Relaxed structures: P42/mnm TiO2(110) on F-43m TbNiSb(110)

3 cells of TiO2(110) on 2 of TbNiSb(110), with [1-10] along [001]; the film is strained by +0.7% and −2.6% in the plane and +0.0% along its normal. The learned potential PET-MAD placed the film on the substrate, for up to three pairs of terminations. DFT then relaxed up to 6 Å on each side of the interface, with the rest of the substrate held and the rest of the film rigid, and the same atoms of each slab alone.

The interface (20 Ni, 72 O, 20 Sb, 20 Tb and 36 Ti atoms), relaxed in r2SCAN+rVV10:
168
Lattice="0 6.3159 0 -8.932 0 0 0 0 56" pbc="T T F"
Sb -6.699 0.065 7.602
Sb -2.233 0.065 7.602
Tb -6.702 3.202 7.662
Tb -2.236 3.202 7.662
Ni -4.47 1.513 7.853
Ni -0.004 1.513 7.853
Sb -4.468 3.17 9.887
Sb -0.002 3.17 9.887
Ni -6.699 4.714 9.903
Ni -2.233 4.714 9.903
Tb -4.466 6.309 9.91
Tb 0.001 6.309 9.91
Sb -6.699 0 12.135
Sb -2.233 0 12.135
Ni -4.466 1.579 12.135
Ni 0 1.579 12.135
Tb -6.699 3.158 12.135
Tb -2.233 3.158 12.135
Tb -4.466 0 14.368
Tb 0 0 14.368
Sb -4.466 3.158 14.368
Sb 0 3.158 14.368
Ni -6.699 4.737 14.368
Ni -2.233 4.737 14.368
Sb -6.699 0 16.601
Sb -2.233 0 16.601
Ni -4.466 1.579 16.601
Ni 0 1.579 16.601
Tb -6.699 3.158 16.601
Tb -2.233 3.158 16.601
Tb -4.466 0 18.834
Tb 0 0 18.834
Sb -4.466 3.158 18.834
Sb 0 3.158 18.834
Ni -6.699 4.737 18.834
Ni -2.233 4.737 18.834
Sb -6.699 0 21.067
Sb -2.233 0 21.067
Ni -4.466 1.579 21.067
Ni 0 1.579 21.067
Tb -6.699 3.158 21.067
Tb -2.233 3.158 21.067
Sb 0 3.14 23.288
Sb -4.466 3.152 23.27
Ni -6.703 4.738 23.287
Ni -2.229 4.738 23.287
Tb -4.466 6.303 23.319
Tb 0 6.299 23.287
Ni -4.467 1.58 25.492
Ni -0.001 1.569 25.513
Tb -6.67 3.144 25.52
Tb -2.263 3.144 25.52
Sb -6.774 6.308 25.555
Sb -2.159 6.307 25.555
Sb -0.001 3.258 27.598
Tb -4.467 6.269 27.645
Ni -6.758 4.668 27.69
Ni -2.175 4.667 27.693
Sb -4.467 3.159 27.764
Tb -0.002 0.17 28.088
O -7.42 5.667 29.542
O -1.516 5.666 29.544
O -4.47 5.759 29.712
O -0.003 1.296 30.547
O -5.98 1.335 30.695
O -2.958 1.335 30.694
O -5.983 3.752 30.844
O -2.955 3.752 30.844
Ti -6.001 5.674 30.81
Ti -2.942 5.674 30.811
O -0.003 3.762 30.867
Ti -4.469 2.51 30.971
Ti -0.006 5.659 31.042
Ti -7.444 2.519 31.059
Ti -1.494 2.518 31.059
O -4.468 5.717 32.187
O -7.452 5.753 32.166
O -1.488 5.753 32.167
O -4.469 2.472 32.839
O -7.463 2.446 32.851
O -1.476 2.445 32.851
O -5.976 4.402 34.115
O -2.962 4.402 34.116
O -0.003 4.405 34.105
Ti -4.469 5.646 34.072
O -5.965 0.578 34.168
O -2.973 0.579 34.169
O -0.003 0.578 34.174
Ti -5.934 2.487 34.203
Ti -3.005 2.487 34.203
Ti -7.441 5.659 34.214
Ti -1.497 5.659 34.215
Ti -0.003 2.494 34.268
O -7.447 2.494 35.441
O -4.469 2.494 35.441
O -1.492 2.494 35.441
O -7.447 5.652 36.135
O -4.469 5.652 36.135
O -1.492 5.652 36.135
O -5.958 1.257 37.409
O -2.981 1.257 37.409
O -0.003 1.257 37.409
Ti -7.447 2.494 37.409
Ti -4.47 2.494 37.409
Ti -1.492 2.494 37.409
O -5.958 3.731 37.409
O -2.981 3.731 37.409
O -0.003 3.731 37.409
Ti -5.958 5.652 37.409
Ti -2.981 5.652 37.409
Ti -0.003 5.652 37.409
O -7.447 5.652 38.684
O -4.469 5.652 38.684
O -1.492 5.652 38.684
O -7.447 2.494 39.377
O -4.469 2.494 39.377
O -1.492 2.494 39.377
O -5.958 0.573 40.652
O -2.981 0.573 40.652
O -0.003 0.573 40.652
Ti -5.958 2.494 40.652
Ti -2.981 2.494 40.652
Ti -0.003 2.494 40.652
O -5.958 4.415 40.652
O -2.981 4.415 40.652
O -0.003 4.415 40.652
Ti -7.447 5.652 40.652
Ti -4.47 5.652 40.652
Ti -1.492 5.652 40.652
O -7.447 2.494 41.926
O -4.469 2.494 41.926
O -1.492 2.494 41.926
O -7.447 5.652 42.62
O -4.469 5.652 42.62
O -1.492 5.652 42.62
Ti -5.958 5.65 43.783
Ti -2.981 5.65 43.783
Ti -0.004 5.65 43.783
O -5.959 1.23 43.927
O -2.981 1.23 43.927
O -0.004 1.23 43.927
O -5.958 3.756 43.924
O -2.981 3.756 43.924
O -0.004 3.756 43.924
Ti -7.444 2.492 44.044
Ti -4.466 2.492 44.044
Ti -1.489 2.492 44.044
O -7.447 5.651 45.152
O -4.47 5.651 45.152
O -1.492 5.651 45.152
O -7.448 2.498 45.885
O -4.471 2.498 45.885
O -1.494 2.498 45.885
Ti -7.443 5.653 46.934
Ti -4.465 5.653 46.934
Ti -1.488 5.653 46.934
O -8.928 0.526 47.271
O -5.951 0.526 47.271
O -2.974 0.526 47.271
O -8.929 4.463 47.282
O -5.952 4.463 47.282
O -2.975 4.463 47.282
Ti -8.913 2.496 47.385
Ti -5.936 2.496 47.385
Ti -2.958 2.496 47.385
O -7.434 2.492 48.439
O -4.457 2.492 48.439
O -1.48 2.492 48.439

The strained slab of P42/mnm TiO2(110) alone (72 O and 36 Ti atoms), relaxed in r2SCAN+rVV10:
108
Lattice="0 6.3159 0 -8.932 0 0 0 0 32" pbc="T T F"
O -7.44 5.625 6.597
O -4.463 5.624 6.597
O -1.485 5.625 6.597
Ti -8.923 5.625 7.649
Ti -5.945 5.626 7.649
Ti -2.968 5.626 7.649
O -5.955 1.28 7.742
O -2.978 1.28 7.741
O 0 1.28 7.741
O -5.955 3.655 7.744
O -2.978 3.656 7.744
O 0 3.655 7.744
Ti -7.444 2.467 8.079
Ti -4.467 2.468 8.079
Ti -1.489 2.467 8.079
O -7.448 5.626 9.154
O -4.471 5.626 9.154
O -1.493 5.626 9.154
O -7.446 2.467 9.867
O -4.469 2.467 9.867
O -1.492 2.466 9.867
Ti -7.448 5.625 10.996
Ti -4.47 5.624 10.996
Ti -1.493 5.626 10.996
O -5.959 0.571 11.117
O -2.982 0.571 11.117
O -0.004 0.571 11.117
O -5.959 4.363 11.116
O -2.982 4.363 11.116
O -0.004 4.363 11.116
Ti -5.959 2.466 11.238
Ti -2.982 2.467 11.238
Ti -0.005 2.467 11.238
O -7.448 2.467 12.41
O -4.47 2.467 12.41
O -1.493 2.467 12.41
O -7.448 5.625 13.104
O -4.471 5.625 13.104
O -1.493 5.625 13.104
O -5.959 1.23 14.379
O -2.982 1.23 14.379
O -0.005 1.23 14.379
Ti -7.448 2.467 14.378
Ti -4.471 2.467 14.378
Ti -1.493 2.467 14.378
O -5.959 3.704 14.379
O -2.982 3.704 14.379
O -0.005 3.704 14.379
Ti -5.959 5.625 14.378
Ti -2.982 5.625 14.378
Ti -0.005 5.625 14.378
O -7.448 5.625 15.653
O -4.47 5.625 15.653
O -1.493 5.625 15.653
O -7.448 2.467 16.347
O -4.471 2.467 16.347
O -1.493 2.467 16.347
O -5.959 0.546 17.621
O -2.982 0.546 17.621
O -0.005 0.546 17.621
Ti -5.959 2.467 17.621
Ti -2.982 2.467 17.621
Ti -0.005 2.467 17.621
O -5.959 4.388 17.622
O -2.982 4.388 17.622
O -0.005 4.388 17.622
Ti -7.448 5.625 17.621
Ti -4.471 5.625 17.621
Ti -1.493 5.625 17.621
O -7.448 2.467 18.896
O -4.47 2.467 18.896
O -1.493 2.467 18.896
O -7.448 5.625 19.59
O -4.471 5.625 19.59
O -1.493 5.625 19.59
Ti -5.96 5.622 20.752
Ti -2.982 5.622 20.752
Ti -0.005 5.622 20.752
O -5.96 1.203 20.897
O -2.982 1.203 20.897
O -0.005 1.203 20.897
O -5.96 3.728 20.893
O -2.982 3.728 20.893
O -0.005 3.728 20.893
Ti -7.445 2.465 21.014
Ti -4.468 2.465 21.014
Ti -1.49 2.465 21.014
O -7.448 5.623 22.122
O -4.471 5.623 22.122
O -1.493 5.623 22.122
O -7.449 2.47 22.855
O -4.472 2.47 22.855
O -1.495 2.47 22.855
Ti -7.444 5.625 23.904
Ti -4.466 5.625 23.904
Ti -1.489 5.625 23.904
O -8.929 0.499 24.241
O -5.952 0.499 24.241
O -2.975 0.499 24.241
O -8.931 4.435 24.252
O -5.953 4.435 24.252
O -2.976 4.435 24.252
Ti -8.914 2.469 24.355
Ti -5.937 2.469 24.355
Ti -2.959 2.469 24.355
O -7.436 2.465 25.409
O -4.458 2.465 25.409
O -1.481 2.465 25.409
